Relaxed crystal structures

FeScO3 (R3c), relaxed in r2SCAN+U:
{"group": "R3c", "cell": {"a": 5.202, "c": 13.935}, "sites": [["Fe", "6a", 0, 0, 0], ["Sc", "6a", 0, 0, 0.2887], ["O", "18b", 0.0424, 0.3563, 0.0631]]}

FeScO3 (Pnma), relaxed in r2SCAN+U:
{"group": "Pbnm", "cell": {"a": 5.046, "b": 5.383, "c": 7.591}, "sites": [["Fe", "4b", 0.5, 0, 0], ["Sc", "4c", 0.9735, 0.0694, 0.25], ["O", "4c", 0.1451, 0.4345, 0.25], ["O", "8d", 0.6868, 0.309, 0.0745]]}

FeOsO4 (P2/c), relaxed in r2SCAN+U:
{"group": "P2/c", "cell": {"a": 5.465, "b": 5.447, "c": 5.588, "beta": 120.43}, "sites": [["Fe", "2f", 0.5, 0.6094, 0.25], ["Os", "2e", 0, 0.131, 0.25], ["O", "4g", 0.2012, 0.1185, 0.659], ["O", "4g", 0.2855, 0.3733, 0.3309]]}

FeOsO4 (P2/c), relaxed in r2SCAN+U:
{"group": "P2/c", "cell": {"a": 4.502, "b": 5.589, "c": 5.017, "beta": 91.4}, "sites": [["Fe", "2f", 0.5, 0.654, 0.25], ["Os", "2e", 0, 0.157, 0.25], ["O", "4g", 0.2301, 0.1134, 0.9255], ["O", "4g", 0.262, 0.3803, 0.4118]]}

FeOs2O6 (P42/mnm), relaxed in r2SCAN+U:
{"group": "P4_2/mnm", "cell": {"a": 4.566, "c": 9.238}, "sites": [["Fe", "2a", 0, 0, 0], ["Os", "4e", 0, 0, 0.3305], ["O", "4f", 0.3115, 0.3115, 0], ["O", "8j", 0.2988, 0.2988, 0.3296]]}

FeOs2O6 (C2/m), relaxed in r2SCAN+U:
{"group": "C2/m", "cell": {"a": 4.542, "b": 8.711, "c": 4.715, "beta": 91.88}, "sites": [["Fe", "2a", 0, 0, 0], ["Os", "4h", 0, 0.3201, 0.5], ["O", "4i", 0.3298, 0, 0.293], ["O", "8j", 0.1772, 0.1634, 0.7632]]}

TiO2 (P-31m), no spin, relaxed in r2SCAN+U:
{"group": "P-31m", "cell": {"a": 4.954, "c": 4.331}, "sites": [["Ti", "1a", 0, 0, 0], ["Ti", "2d", "1/3", "2/3", 0.5], ["O", "6k", 0.3324, 0, 0.2586]]}

FeOs2O6 (C2), relaxed in r2SCAN+U:
{"group": "C2", "cell": {"a": 5.003, "b": 8.46, "c": 4.413, "beta": 91.24}, "sites": [["Fe", "2a", 0, 0, 0], ["Os", "2a", 0, 0.6866, 0], ["Os", "2b", 0, 0.347, 0.5], ["O", "4c", 0.1589, 0.5161, 0.7521], ["O", "4c", 0.1719, 0.1891, 0.7572], ["O", "4c", 0.1791, 0.8428, 0.7378]]}

Fe2OsO6 (P-31m), relaxed in r2SCAN+U:
{"group": "P-31m", "cell": {"a": 4.95, "c": 4.318}, "sites": [["Os", "1a", 0, 0, 0], ["Fe", "2d", "1/3", "2/3", 0.5], ["O", "6k", 0.3184, 0, 0.2503]]}

FeOsO4 (P312), relaxed in r2SCAN+U:
{"group": "P312", "cell": {"a": 4.98, "c": 8.627}, "sites": [["Fe", "1c", "1/3", "2/3", 0], ["Fe", "1e", "2/3", "1/3", 0], ["Fe", "1d", "1/3", "2/3", 0.5], ["Os", "1f", "2/3", "1/3", 0.5], ["Os", "2g", 0, 0, 0.2429], ["O", "6l", 0.6763, -0.0005, 0.1257], ["O", "6l", 0.3343, 0.0076, 0.3757]]}
